Relaxed structures from a DFT study of one Ta atom on free-standing monolayer 1T-TiS2 with two S vacancies, one in each face and as close as they can be

They can include metastable forms and reference structures, such as a clean host or a free molecule. Learned potentials proposed many of the starting structures, and made any amorphous part.

A slab (S30TaTi16, net moment 2 μB), relaxed in r2SCAN+rVV10:
47
Lattice="13.645 0 0 -6.8225 11.8169 0 0 0 17" pbc="T T F"
S -3.896 11.395 6.633
S 4.413 2.502 7.145
S 7.613 8.143 7.111
S 5.937 5.232 7.206
S -2.525 8.28 7.198
S -0.713 11.333 7.233
S 0.626 2.304 7.307
S 7.689 2.41 7.338
S 9.356 5.273 7.262
S -0.897 5.371 7.295
S 2.539 5.407 7.292
S 0.892 8.357 7.33
S 10.99 2.411 7.411
S 2.579 11.34 7.47
S 4.402 8.586 7.633
Ti -5.276 10.172 7.952
Ti 2.609 1.425 8.176
Ti 5.981 7.026 8.516
Ti -2.466 10.307 8.497
Ti 9.367 7.228 8.584
Ti 5.967 1.46 8.685
Ti 4.202 4.278 8.735
Ti 0.846 4.465 8.65
Ti 2.569 7.345 8.744
Ti -0.86 7.367 8.671
Ti 7.68 4.293 8.779
Ti 11.017 4.502 8.772
Ti 0.713 10.294 8.764
Ti 9.238 1.516 8.943
Ti 12.546 1.692 8.859
Ti 3.932 10.46 9.022
S 6.528 11.144 9.109
S 2.454 3.2 9.947
S 4.095 0.474 9.986
S -4.233 9.296 9.995
S 0.846 6.345 10.111
S 4.301 6.323 10.075
S -2.575 6.424 10.125
S 7.619 6.437 10.064
S -0.939 9.317 10.121
S 7.514 0.466 10.223
S 5.9 3.392 10.15
S -0.857 3.473 10.219
Ta -4.951 11.499 10.17
S 9.326 3.529 10.268
S 2.461 9.309 10.302
S 10.965 0.602 10.367

A slab (S30TaTi16, net moment 1 μB), relaxed in r2SCAN+rVV10:
47
Lattice="13.645 0 0 -6.8225 11.8169 0 0 0 17" pbc="T T F"
S -4.089 11.472 6.599
S 4.45 2.583 6.799
S 7.568 8.139 6.776
S 0.817 2.405 6.896
S -0.894 5.454 6.94
S 2.586 5.472 6.927
S -2.598 8.385 6.94
S -0.756 11.359 6.944
S 11.057 2.437 7.012
S 7.709 2.516 6.983
S 5.987 5.418 7.022
S 9.344 5.375 6.951
S 0.849 8.416 7.016
S 4.264 8.429 7.116
S 2.728 11.312 7.233
Ti -5.78 10.247 7.597
Ti 2.818 1.656 7.992
Ti -2.556 10.433 8.238
Ti -0.878 1.766 8.331
Ti 0.87 4.499 8.287
Ti 9.385 7.275 8.282
Ti 6.031 1.482 8.408
Ti 9.217 1.575 8.414
Ti -2.592 4.508 8.399
Ti 4.296 4.536 8.393
Ti 2.454 7.308 8.447
Ti -0.899 7.417 8.351
Ti 5.98 7.425 8.438
Ti 7.63 4.457 8.498
Ti 0.784 10.337 8.475
Ti 4.129 10.123 8.674
S 4.135 0.552 9.632
S 2.534 3.332 9.633
S -4.597 9.716 9.566
S -0.813 3.486 9.796
S 5.952 3.461 9.832
S 4.16 6.297 9.849
S 0.762 6.371 9.8
S 7.728 6.448 9.815
S -2.604 6.48 9.793
S -0.973 9.393 9.769
S 7.667 0.508 9.873
S 9.397 3.442 9.857
Ta 6.79 10.693 9.875
S 11.726 0.354 9.979
S 2.453 9.284 9.985
S 5.645 8.833 10.401

A slab (S30TaTi16, net moment 3 μB), relaxed in r2SCAN+rVV10:
47
Lattice="13.645 0 0 -6.8225 11.8169 0 0 0 17" pbc="T T F"
S -4.829 11.508 6.263
S 7.625 7.769 6.799
Ti -4.443 9.346 6.909
S -2.407 8.23 7.201
S 5.919 5.194 7.307
S 7.68 2.378 7.448
S 9.46 5.086 7.377
S 4.23 2.549 7.518
S 0.914 8.363 7.5
S -0.923 11.287 7.453
S -0.794 5.228 7.617
S 2.524 11.383 7.6
S 11.141 2.309 7.718
S 2.477 5.425 7.652
S 4.356 8.628 7.671
S 0.905 2.18 8.145
Ti 5.985 7.089 8.511
Ta -5.155 11.593 8.531
Ti 9.313 7.117 8.575
Ti 6.057 1.501 8.768
Ti -0.814 7.28 8.845
Ti 7.716 4.303 8.893
Ti 2.589 7.445 8.915
Ti -2.305 10.064 8.858
Ti 0.798 10.32 8.95
Ti 4.341 4.637 8.996
Ti 9.264 1.498 9.128
Ti 11.043 4.426 9.052
Ti 3.933 10.498 9.135
Ti 0.837 4.537 9.225
Ti 12.526 1.57 9.333
Ti 2.914 2.178 9.293
S -4.583 9.355 9.315
S 6.336 11.059 9.308
S 3.638 0.163 10.046
S 7.621 6.44 10.083
S -2.657 6.458 10.211
S 5.919 3.355 10.296
S 4.443 6.613 10.276
S 7.442 0.478 10.379
S 0.848 6.532 10.427
S -0.875 9.232 10.373
S 9.282 3.526 10.457
S 2.475 9.361 10.47
S -0.947 3.485 10.634
S 10.816 0.549 10.675
S 2.625 3.874 10.737

A slab (S30TaTi16, net moment 3 μB), relaxed in r2SCAN+rVV10:
47
Lattice="13.645 0 0 -6.8225 11.8169 0 0 0 17" pbc="T T F"
S 7.655 7.79 6.079
S 5.92 5.173 6.441
S 4.297 2.578 6.483
S -2.623 8.371 6.55
S 0.801 8.399 6.602
S -0.913 11.366 6.586
S -4.32 11.547 6.647
S 7.619 2.357 6.706
S 9.472 5.124 6.661
S 2.407 5.458 6.655
S 2.462 11.473 6.722
S -0.991 5.37 6.778
S 4.302 8.591 6.765
S 0.411 2.389 7.005
Ti -5.521 9.703 7.155
Ti 5.922 7.042 7.673
Ti 2.554 1.927 7.824
Ti 9.301 7.168 7.851
Ti -2.493 10.298 7.941
S 6.395 10.974 7.943
Ti 5.75 1.503 8.046
Ti 4.209 4.513 8.018
Ti 2.524 7.439 8.008
Ti -0.867 7.475 8.038
Ti 7.642 4.261 8.082
Ti 0.648 10.3 8.065
Ti 0.747 4.578 8.185
Ti 3.905 10.513 8.162
Ti 8.952 1.368 8.389
Ti -2.615 4.705 8.402
Ti -0.58 1.47 9.018
S -4.451 9.236 9.219
Ta -5.13 11.525 9.221
S 7.522 6.438 9.28
S 4.297 6.494 9.343
S 3.954 0.553 9.395
S 9.324 3.428 9.542
S 2.507 3.544 9.484
S 5.856 3.462 9.468
S 0.829 6.545 9.509
S -1.017 9.375 9.516
S 2.465 9.389 9.528
S 7.351 0.437 9.635
S 10.926 0.607 9.574
S -2.681 6.582 9.575
S -0.921 3.656 9.778
S 0.552 0.73 10.921

A slab (S30TaTi16, net moment 3 μB), relaxed in r2SCAN+rVV10:
47
Lattice="13.645 0 0 -6.8225 11.8169 0 0 0 17" pbc="T T F"
S 6.062 10.741 6.466
S 7.579 7.655 6.651
Ti -4.725 9.459 6.88
S -4.105 11.718 6.921
S 4.223 8.239 7.077
S -2.649 8.417 7.115
S 7.573 2.477 7.245
S 5.859 5.084 7.156
S -0.837 11.37 7.24
S 2.53 11.44 7.202
S 4.374 2.568 7.266
S 9.42 5.188 7.283
S 0.791 8.393 7.26
S 2.398 5.345 7.431
S -0.879 5.341 7.514
S 11.104 2.402 7.608
S 0.663 2.034 7.818
Ta -6.303 11.452 8.131
Ti 4.202 10.27 8.209
Ti 5.923 6.982 8.281
Ti 9.209 7.218 8.473
Ti -1 7.499 8.649
Ti -2.532 10.45 8.582
Ti 9.07 1.601 8.665
Ti 2.909 1.668 8.679
Ti 2.576 7.454 8.659
Ti 0.824 10.315 8.655
Ti 5.97 1.482 8.8
Ti 7.595 4.338 8.787
Ti 4.186 4.434 8.832
Ti 10.926 4.57 8.972
Ti 0.792 4.718 9.054
Ti 12.527 1.818 9.226
S -4.917 9.659 9.239
S 7.523 6.512 9.943
S 2.748 9.496 9.923
S 5.62 11.374 9.906
S 4.329 6.527 10.018
S -0.921 9.438 10.042
S 4.192 0.442 10.145
S -2.718 6.6 10.097
S 7.708 0.448 10.157
S 2.508 3.419 10.22
S 5.928 3.448 10.224
S 0.798 6.643 10.221
S 9.286 3.397 10.253
S -0.936 3.649 10.534

A slab (S30TaTi16, net moment 3 μB), relaxed in r2SCAN+rVV10:
47
Lattice="13.645 0 0 -6.8225 11.8169 0 0 0 17" pbc="T T F"
S 10.787 2.69 6.712
S 9.272 5.428 6.917
S 7.545 2.525 7.006
S 2.546 5.35 7.046
S -0.793 5.404 7.006
S 5.928 5.366 6.981
S 7.74 8.266 7.017
S 0.846 8.38 6.982
S 4.284 8.426 6.987
S 2.539 11.336 6.977
S 4.293 2.449 7.098
S -2.522 8.444 7.09
S -0.948 11.328 7.132
S 0.812 2.07 7.351
S -4.627 11.193 7.74
Ti -1.281 2.222 8.218
Ti 9.235 1.582 8.293
Ti -2.666 4.661 8.331
Ti 5.897 7.22 8.319
Ti -4.067 7.194 8.406
Ti 2.532 7.346 8.384
Ti -0.796 7.4 8.412
Ti 3.962 10.203 8.426
Ti 0.767 10.368 8.385
Ti 4.282 4.48 8.537
Ti 7.647 4.451 8.484
Ti 0.869 4.587 8.546
Ti 6.039 1.481 8.584
Ti 2.875 1.627 8.617
Ti -2.476 10.214 8.716
Ta 6.828 11.771 8.651
Ti 8.041 9.416 8.933
S 11.364 0.561 9.48
S 9.36 3.474 9.78
S 7.66 6.53 9.814
S 5.946 9.673 9.777
S 7.775 0.495 9.865
S 6.006 3.506 9.937
S -0.95 3.648 9.916
S -2.456 6.38 9.899
S 0.886 6.451 9.906
S 4.269 6.474 9.866
S -0.689 9.315 9.945
S 2.512 9.35 9.877
S 4.324 0.501 10.037
S 2.545 3.459 9.97
S -3.84 9.055 10.288

A slab (S30TaTi16, net moment 3 μB), relaxed in r2SCAN+rVV10:
47
Lattice="13.645 0 0 -6.8225 11.8169 0 0 0 17" pbc="T T F"
S 11.015 2.666 6.33
S 0.934 2.917 6.34
S 1.864 11.492 6.407
S 7.709 2.73 6.648
S 4.337 2.559 6.724
S 0.641 0.038 6.818
S -0.793 5.611 6.79
S 2.734 5.68 6.933
S 6.148 5.616 7.037
S 9.461 5.568 6.953
S 4.796 8.592 6.967
S 1.075 8.471 7.083
S -2.504 8.379 7.277
S -1.388 11.376 7.335
Ti -0.909 1.718 7.487
S 7.977 8.688 7.697
Ti 3.217 10.143 7.651
Ti 9.462 1.453 7.81
Ti 2.435 1.795 7.753
Ti 6.234 1.731 8.043
Ta 6.131 10.297 7.996
Ti -2.487 4.472 8.125
Ti 0.904 4.484 8.103
Ti 4.339 4.491 8.283
Ti 7.904 4.463 8.367
Ti 0.493 10.457 8.409
Ti -0.682 7.25 8.45
S 11.298 0.134 8.607
Ti 2.522 7.276 8.648
Ti 6.187 7.204 8.688
Ti -4.01 7.208 8.765
Ti -2.449 9.962 8.925
S -0.73 3.114 9.299
S -4.077 11.756 9.37
S 7.786 0.662 9.503
S 2.558 3.307 9.481
S 9.589 3.257 9.499
S 6.022 3.355 9.648
S 2.562 9.497 9.711
Ti -5.365 9.872 9.752
S -2.238 6.025 9.869
S 0.951 6.22 9.883
S 4.349 6.399 9.891
S 7.782 6.177 10.039
S -0.642 9.23 10.093
S 6.056 9.545 10.268
S -3.717 8.671 10.67

A slab (S30TaTi16, net moment 1 μB), relaxed in r2SCAN+rVV10:
47
Lattice="13.645 0 0 -6.8225 11.8169 0 0 0 17" pbc="T T F"
S 0.788 2.836 6.675
S 4.39 2.463 6.83
S 11.01 2.588 6.844
S 7.806 2.517 6.935
S 6.091 5.452 6.982
S -0.875 5.56 7.045
S 2.639 5.556 6.995
S 9.43 5.443 7.111
S 4.204 8.392 7.109
S 8.028 8.38 7.127
Ta 6.138 9.71 7.124
S 2.59 11.278 7.102
S 0.854 8.384 7.206
S -6.444 11.801 7.211
S -2.497 8.37 7.32
S -0.995 11.256 7.328
Ti 2.503 1.897 7.922
Ti -0.972 1.807 8.097
Ti 6.276 1.574 8.267
Ti 4.344 4.439 8.335
Ti 0.878 4.588 8.327
Ti 9.448 1.501 8.447
Ti -2.539 4.515 8.485
Ti 7.773 4.468 8.515
Ti 5.957 7.211 8.511
Ti 2.617 7.345 8.579
Ti 0.829 10.316 8.627
Ti -0.675 7.292 8.652
Ti 3.944 10.387 8.742
Ti -4.054 7.222 8.768
Ti -5.392 10.124 8.78
Ti -2.264 10.018 8.885
S 3.033 0.037 9.254
S 6.12 9.505 9.543
S 2.579 3.35 9.644
S 11.357 0.595 9.694
S -0.73 3.386 9.73
S 5.974 3.351 9.771
S 7.702 0.588 9.876
S 9.449 3.436 9.883
S 4.304 6.309 9.917
S 0.986 6.296 10
S 7.664 6.308 9.959
S -2.384 6.243 10.096
S 2.523 9.274 10.105
S -0.643 9.239 10.238
S -4.055 9.026 10.325

A slab (S30TaTi16, net moment 3 μB), relaxed in r2SCAN+rVV10:
47
Lattice="13.645 0 0 -6.8225 11.8169 0 0 0 17" pbc="T T F"
S 7.948 2.51 6.645
S 4.324 2.413 6.748
S -2.488 8.237 6.702
S 0.717 2.477 6.764
S -0.793 5.405 6.804
S 9.504 5.411 6.767
S 2.634 5.462 6.759
S 6.065 5.482 6.75
S 0.949 8.382 6.83
S -0.855 11.321 6.837
S 11.25 2.421 6.909
S 4.362 8.507 6.942
S 7.731 8.486 6.932
S 2.754 11.271 6.95
S -4.205 11.329 7.004
Ti 6.323 1.657 7.901
Ti 2.427 1.707 7.957
Ti -2.472 10.008 8.036
Ti 4.342 4.456 8.123
Ti 7.799 4.523 8.183
Ti 0.929 4.584 8.223
Ti -0.729 7.311 8.233
Ti 2.617 7.345 8.242
Ti 6.013 7.347 8.216
Ti 9.41 7.275 8.244
Ti 0.854 10.356 8.197
Ti 9.556 1.476 8.27
Ti -2.509 4.468 8.256
Ti -0.783 1.681 8.529
Ti -5.74 10.25 8.504
Ti 4.171 10.239 8.573
S 7.619 0.577 9.535
S 2.69 3.44 9.542
S 6.049 3.377 9.476
S 9.431 3.501 9.63
S 4.326 6.314 9.621
S -0.828 9.395 9.605
S -2.485 6.405 9.66
S 0.939 6.44 9.711
S 7.734 6.355 9.667
S -4.07 9.328 9.748
S 1.209 0.724 9.794
S -0.774 3.573 9.789
S 2.51 9.339 9.811
S 11.028 0.609 9.872
S 6.044 9.1 9.91
Ta 6.165 11.339 10.355

A slab (S30TaTi16, net moment 3 μB), relaxed in r2SCAN+rVV10:
47
Lattice="13.645 0 0 -6.8225 11.8169 0 0 0 17" pbc="T T F"
S 7.626 7.731 6.664
S 0.893 2.83 6.92
S 7.7 2.419 7.079
S 5.972 5.214 7.074
S 9.409 5.249 7.14
S 2.631 5.57 7.091
S 4.302 2.424 7.174
S 11.12 2.407 7.172
S -0.925 5.632 7.158
S 4.281 8.474 7.164
S 0.777 8.524 7.303
S 2.75 11.323 7.414
S -5.733 11.686 7.381
S -2.898 8.671 7.451
S -1.075 11.333 7.553
Ti -5.222 9.447 7.856
Ti 6.037 7.285 8.339
Ti -0.682 1.883 8.367
Ti 2.485 1.902 8.38
Ti 9.234 1.575 8.544
Ti 0.855 4.732 8.46
Ti 6.163 1.621 8.599
Ti -2.55 4.437 8.592
Ti 7.661 4.381 8.622
Ti 4.305 4.542 8.577
Ti 2.556 7.397 8.569
Ti 9.37 6.966 8.714
Ti -0.81 7.415 8.718
Ti 4.219 10.157 8.788
Ti 0.879 10.412 8.796
Ti -2.42 10.292 9.158
S 6.398 9.263 9.538
Ta -5.839 11.25 9.701
S -0.73 3.519 9.93
S 2.503 3.576 9.909
S 4.311 6.428 9.932
S 12.303 0.255 9.977
S 5.902 3.438 10.047
S 9.447 3.386 10.024
S 7.571 6.294 10.009
S 7.72 0.599 10.119
S -2.515 6.34 10.097
S 0.89 6.504 10.065
S 3.161 0.405 10.188
S -4.38 9.249 10.153
S 2.663 9.353 10.186
S -0.76 9.339 10.336

A slab (S30TaTi16, net moment 3 μB), relaxed in r2SCAN+rVV10:
47
Lattice="13.645 0 0 -6.8225 11.8169 0 0 0 17" pbc="T T F"
S 0.941 2.781 6.573
S 10.851 2.648 6.781
S 4.379 2.423 7.033
S 7.742 2.517 6.987
S 2.727 5.592 7.046
S 6.126 5.393 7.053
S -0.834 5.536 7.098
S 2.628 11.3 7.142
S 9.446 5.428 7.181
S 0.936 8.43 7.242
S 7.874 8.289 7.346
S 4.498 8.474 7.278
S -2.506 8.381 7.428
S -1.11 11.289 7.538
S 6.458 11.346 7.505
Ti -0.883 1.822 7.696
Ti 2.436 1.988 8.135
Ti 0.971 4.661 8.339
Ti 6.257 1.613 8.392
Ti 9.464 1.514 8.459
Ti -2.52 4.448 8.493
Ti 4.377 4.463 8.455
Ti 6.087 7.123 8.505
Ti 7.818 4.397 8.598
Ti 2.727 7.478 8.575
Ti 4.249 10.444 8.611
Ti -0.664 7.283 8.695
Ti 0.92 10.368 8.654
Ti -4.112 7.147 8.84
Ti -5.675 9.861 8.998
Ti -2.364 9.966 9.027
S 2.442 0.059 9.442
S -0.507 3.082 9.648
Ta -0.072 0.428 9.749
S 11.206 0.721 9.804
S 2.617 3.502 9.797
S 7.745 0.607 9.934
S 6.007 3.367 9.911
S 9.516 3.44 9.948
S 1.068 6.353 10.001
S 4.386 6.391 9.963
S -2.312 6.178 10.109
S 7.675 6.272 10.099
S 2.71 9.425 10.053
S -0.619 9.249 10.256
S -4.057 8.98 10.427
S 6.172 9.909 10.407

A slab (S30TaTi16, net moment 1 μB), relaxed in r2SCAN+rVV10:
47
Lattice="13.645 0 0 -6.8225 11.8169 0 0 0 17" pbc="T T F"
Ta 6.107 9.321 6.611
S 0.778 2.622 7.196
S 4.536 2.592 7.165
S 7.922 2.547 7.279
S 11.086 2.575 7.315
S 7.979 8.183 7.291
S 4.207 8.298 7.345
S 2.639 5.471 7.428
S 6.113 5.452 7.351
S 2.655 11.293 7.406
S 6.229 11.472 7.398
S 9.533 5.388 7.451
S -0.797 5.486 7.46
S -2.431 8.285 7.503
S 0.923 8.384 7.505
S -0.913 11.316 7.625
Ti 2.661 2.043 8.249
S -4.187 11.607 8.411
Ti 6.367 1.638 8.583
Ti 12.625 1.709 8.652
Ti 9.513 1.47 8.84
Ti 0.913 4.587 8.819
Ti 4.457 4.578 8.781
Ti 6.062 7.408 8.757
Ti 7.682 10 8.787
Ti 4.41 10.319 8.771
Ti -2.507 4.544 8.937
Ti 7.834 4.507 8.881
Ti 2.68 7.422 8.923
Ti -2.406 9.987 8.944
Ti 0.983 10.342 8.89
Ti -4.208 7.297 8.989
Ti -0.664 7.329 8.967
S 2.697 3.329 10.091
S 6.043 3.371 10.143
S 11.274 0.513 10.168
S 7.733 0.562 10.196
S -0.729 3.389 10.21
S 9.467 3.449 10.272
S 4.391 6.388 10.259
S 7.692 6.367 10.306
S -4.201 9.245 10.343
S 6.067 9.339 10.304
S 2.686 9.415 10.276
S -2.442 6.358 10.389
S 1.025 6.39 10.365
S -0.732 9.359 10.386

A slab (S30TaTi16, net moment 3 μB), relaxed in r2SCAN+rVV10:
47
Lattice="13.645 0 0 -6.8225 11.8169 0 0 0 17" pbc="T T F"
S 10.47 2.862 6.42
S 0.903 2.593 6.613
S -0.998 5.57 6.904
S 7.414 2.562 6.965
S 2.556 5.402 7.033
S 5.953 5.538 7.108
S 9.112 5.686 7.081
S 0.816 8.389 7.124
Ti 12.394 2.036 7.216
S 4.273 8.328 7.201
S 2.712 11.279 7.169
S 4.285 2.379 7.293
S -0.948 11.248 7.338
S -2.68 8.548 7.36
S 7.61 8.533 7.377
Ti 9.105 1.617 8.094
Ti 10.805 4.537 8.224
Ti 0.693 4.632 8.243
S 5.896 11.763 8.23
S -4.412 11.74 8.293
Ti 4.357 4.571 8.393
Ti 2.447 7.278 8.542
Ti -0.916 7.371 8.503
Ti 6.238 1.369 8.648
Ti 7.575 4.53 8.585
Ti 4.111 10.041 8.64
Ti 0.914 10.281 8.585
Ti -4.24 7.386 8.737
Ta 0.846 1.655 8.763
Ti 5.925 7.353 8.775
Ti 7.631 10.036 9.023
Ti -2.338 10.314 9.032
S -1.065 3.12 9.315
Ti 3.613 1.736 9.351
S 9.383 3.356 9.707
S 8.033 0.528 9.92
S -2.573 6.258 9.922
S 0.724 6.298 9.898
S 2.084 3.335 10
S 5.76 3.388 9.974
S 4.126 6.272 10.006
S 7.624 6.3 10.117
S -0.683 9.194 10.143
S 2.518 9.236 10.062
S -4.275 9.247 10.329
S 5.812 9.3 10.252
S 4.864 0.274 10.58

A slab (S30TaTi16, net moment 3 μB), relaxed in r2SCAN+rVV10:
47
Lattice="13.645 0 0 -6.8225 11.8169 0 0 0 17" pbc="T T F"
S 0.752 1.886 6.528
S -3.757 11.275 6.549
S 4.303 2.487 6.879
S 7.525 2.598 6.949
S 10.855 2.595 6.87
S -0.87 5.474 7.025
S 2.489 5.453 7.032
S 5.863 5.513 7.109
S 9.227 5.585 7.069
S -2.638 8.369 7.096
S 0.869 8.442 7.112
S -0.719 11.312 7.087
Ta -5.943 11.33 7.17
S 4.269 8.377 7.261
S 7.531 8.809 7.462
S 2.829 11.359 7.464
Ti -0.961 1.999 8.022
Ti 2.771 1.36 8.2
Ti 9.057 1.719 8.319
Ti 5.929 1.512 8.443
Ti 4.17 4.382 8.431
Ti 10.953 4.598 8.39
Ti -0.886 7.52 8.435
Ti 7.537 4.587 8.509
Ti 0.814 4.724 8.506
Ti 2.472 7.348 8.548
Ti -2.509 10.361 8.475
Ti -4.208 7.38 8.631
Ti 0.859 10.42 8.576
Ti 5.838 7.255 8.759
Ti 4.149 9.955 8.874
S 5.931 11.713 8.901
Ti 7.594 9.991 9.461
S 2.37 3.243 9.61
S -0.9 3.446 9.735
S 4.185 0.511 9.834
S 9.343 3.459 9.828
S 7.664 0.61 9.894
S 5.857 3.453 9.867
S -2.528 6.421 9.926
S -0.821 9.399 9.92
S 4.114 6.231 9.991
S 0.745 6.442 9.972
S 7.686 6.394 10.015
S 2.411 9.257 10.139
S -4.006 9.339 10.187
S 5.699 9.049 10.472

A slab (S30TaTi16, net moment 3 μB), relaxed in r2SCAN+rVV10:
47
Lattice="13.645 0 0 -6.8225 11.8169 0 0 0 17" pbc="T T F"
S 11.84 1.425 6.215
Ta 0.07 0.677 7.242
S 7.524 2.576 7.344
S 4.272 2.588 7.384
S -0.953 11.275 7.483
S 1.027 2.723 7.606
S 5.835 5.508 7.58
S 0.771 8.294 7.643
S 2.69 11.179 7.6
S -4.594 11.323 7.622
S 2.515 5.497 7.697
S -2.667 8.336 7.676
S 4.225 8.345 7.725
S 7.557 8.352 7.738
S -0.993 5.21 7.801
S 9.459 5.357 7.873
Ti -1.301 2.617 8.385
Ti 8.86 1.286 8.601
Ti 5.847 1.497 8.85
Ti 2.831 1.591 8.767
Ti 7.443 4.58 8.839
Ti 0.629 10.275 8.929
Ti -2.71 10.415 8.981
Ti 4.184 4.545 9.105
Ti -0.954 7.565 9.135
Ti 2.443 7.374 9.153
Ti 5.897 7.356 9.225
Ti 9.329 7.41 9.188
Ti 4.103 10.049 9.189
Ti 7.611 10.087 9.216
S 12.764 0.191 9.309
Ti 0.882 4.679 9.295
Ti -2.531 4.828 9.508
S 10.226 2.626 9.771
S 7.585 0.525 10.286
S 6.009 3.439 10.319
S 4.209 0.545 10.358
S 2.584 3.336 10.402
S 7.616 6.256 10.523
S 2.431 9.411 10.545
S -0.956 9.498 10.473
S -0.729 3.526 10.574
S 4.155 6.344 10.589
S 0.759 6.552 10.638
S 5.869 9.281 10.628
S -4.313 9.443 10.564
S -2.611 6.685 10.785

A slab (S30TaTi16, net moment 3 μB), relaxed in r2SCAN+rVV10:
47
Lattice="13.645 0 0 -6.8225 11.8169 0 0 0 17" pbc="T T F"
S 7.58 2.43 6.627
S 3.581 11.429 6.743
S 4.139 2.433 6.795
S 5.924 5.255 6.842
S 9.345 5.436 6.783
S 7.577 8.183 6.824
S 11.183 2.567 6.862
S -0.721 5.506 6.946
S 0.949 8.4 6.871
S -2.571 8.451 6.866
S -0.871 11.21 6.864
S 2.493 5.352 7.025
S 4.319 8.217 6.954
S -5.55 11.631 6.992
Ta 12.576 0.547 7.399
S 0.369 2.529 7.562
Ti 9.231 1.516 7.842
Ti 5.934 1.406 8.191
Ti 2.584 1.673 8.229
Ti 7.643 4.386 8.21
Ti -2.56 4.879 8.201
Ti -4.25 7.361 8.245
Ti 2.547 7.267 8.33
Ti -0.801 7.451 8.282
Ti 7.517 9.819 8.334
Ti 4.263 4.403 8.367
Ti 5.96 7.045 8.4
Ti -2.41 10.227 8.395
Ti 0.766 10.206 8.355
Ti 4.38 9.913 8.478
Ti 0.778 4.534 8.682
Ti 11.996 2.46 9.183
S 7.89 0.497 9.454
S 9.673 3.225 9.509
S 4.065 0.464 9.55
S -4.312 9.403 9.649
S 12.152 0.242 9.701
S 6.051 3.305 9.654
S 7.762 6.216 9.709
S -2.579 6.607 9.747
S 2.55 9.394 9.744
S 2.565 3.373 9.835
S 4.222 6.274 9.819
S -0.843 9.422 9.825
S 0.864 6.65 9.853
S 6.001 9.027 9.885
S -0.811 4.162 10.373

A slab (S30TaTi16, net moment 3 μB), relaxed in r2SCAN+rVV10:
47
Lattice="13.645 0 0 -6.8225 11.8169 0 0 0 17" pbc="T T F"
S 0.844 2.422 6.934
S 4.36 2.519 6.912
S 10.97 2.487 6.939
S 7.643 8.257 6.945
S -4.298 11.337 6.928
S 7.676 2.47 7.022
S -0.879 5.412 6.994
S 2.59 5.444 6.987
S 5.976 5.415 7.031
S 9.357 5.397 7
S -2.571 8.345 6.989
S 0.854 8.372 7.026
S -0.806 11.34 6.985
S 4.247 8.475 7.105
S 2.639 11.262 7.093
Ti 2.758 1.581 8.175
Ti -0.937 1.684 8.247
Ti -5.817 10.166 8.25
Ti 0.855 4.454 8.332
Ti -2.524 10.33 8.34
Ti 6.065 1.468 8.446
Ti 9.397 1.455 8.421
Ti 11.009 4.476 8.427
Ti 2.509 7.336 8.415
Ti 9.387 7.299 8.43
Ti -0.882 7.375 8.4
Ti 5.965 7.407 8.427
Ti 0.782 10.33 8.429
Ti 7.663 4.42 8.481
Ti 4.307 4.512 8.457
Ti 4.068 10.242 8.708
S 4.178 0.52 9.732
S 2.539 3.357 9.725
S -0.785 3.353 9.809
S 0.831 6.353 9.813
S -0.902 9.351 9.821
S 6.061 9.377 9.847
S -4.311 9.458 9.813
S 7.642 0.484 9.869
S 11.141 0.57 9.865
S 5.966 3.445 9.856
S 9.382 3.448 9.86
S -2.549 6.403 9.857
S 4.236 6.381 9.864
S 7.675 6.405 9.859
S 2.475 9.307 9.994
Ta 6.53 11.654 10.088

A slab (S30TaTi16, net moment 3 μB), relaxed in r2SCAN+rVV10:
47
Lattice="13.645 0 0 -6.8225 11.8169 0 0 0 17" pbc="T T F"
S 7.818 2.533 6.613
S 9.439 5.531 6.647
S -0.928 5.596 6.589
S 6.151 5.599 6.556
S 2.598 5.401 6.695
S 0.845 8.463 6.746
S -4.308 11.236 6.689
S 11.224 2.51 6.769
S -2.549 8.446 6.761
S 4.293 8.506 6.792
S 7.762 8.457 6.793
S 2.638 11.314 6.792
S -0.908 11.394 6.77
S 0.903 2.515 6.858
S 4.174 2.494 6.862
Ti 4.607 4.633 7.835
Ti 6.199 1.665 7.932
Ti 0.658 4.713 7.887
Ti 2.498 1.194 8.073
Ti 9.535 1.493 8.135
Ti -2.642 4.591 8.117
Ti 7.85 4.565 8.118
Ti 2.53 7.309 8.092
Ti -0.89 7.537 8.145
Ti 0.73 10.441 8.114
Ti -4.208 7.462 8.206
Ti 6.064 7.547 8.152
Ti -2.616 10.326 8.301
Ti -0.785 1.902 8.356
Ti -5.649 10.204 8.432
Ti 3.989 10.204 8.379
S 5.997 3.544 9.406
S 4.308 6.337 9.441
S 11.182 0.512 9.493
S 7.693 0.62 9.486
S 9.426 3.487 9.533
S 0.858 6.403 9.514
S 5.992 9.462 9.548
S 4.37 0.759 9.649
S -0.748 3.71 9.632
S -2.488 6.413 9.593
S 7.673 6.41 9.571
S -0.799 9.412 9.632
S 0.751 0.576 9.664
S 2.445 9.313 9.672
S -4.125 9.104 9.886
Ta -4.18 11.328 10.444

A slab (S30TaTi16, net moment 3 μB), relaxed in r2SCAN+rVV10:
47
Lattice="13.645 0 0 -6.8225 11.8169 0 0 0 17" pbc="T T F"
S 7.54 7.769 6.26
S 4.198 8.336 6.617
S 5.861 5.148 6.666
S 7.477 2.399 6.793
S 4.313 2.574 6.772
S 9.365 5.112 6.801
S 2.462 5.427 6.778
S 0.684 8.382 6.807
S -2.86 8.467 6.842
S -0.95 11.354 6.847
S 2.463 11.359 6.8
S 0.696 2.515 6.917
S -1.006 5.389 6.87
S -4.297 11.595 6.919
S 11.131 2.098 7.296
Ti -5.192 9.554 7.279
Ti 5.936 7.049 7.842
Ti 4.03 10.157 7.91
S 6.365 10.873 7.918
Ti 2.596 1.914 8.112
Ti 2.43 7.354 8.142
Ti 8.982 1.55 8.216
Ti 9.297 6.985 8.151
Ti -0.967 7.368 8.216
Ti 5.763 1.499 8.349
Ti 7.521 4.286 8.3
Ti 4.184 4.509 8.293
Ti 0.772 4.595 8.269
Ti 0.712 10.348 8.253
Ti -2.463 10.388 8.319
Ti 10.993 4.312 8.396
Ti -0.638 1.652 8.596
Ta -5.286 11.487 9.328
S 7.489 6.424 9.516
S 4.271 6.54 9.505
S -4.471 9.242 9.51
S 2.677 9.428 9.56
S 3.875 0.53 9.724
S 7.561 0.46 9.711
S 9.237 3.353 9.742
S 5.814 3.459 9.748
S 2.477 3.595 9.711
S -2.661 6.345 9.664
S 0.764 6.542 9.651
S -0.936 9.324 9.713
S -0.848 3.59 9.843
S 0.093 0.696 10.74
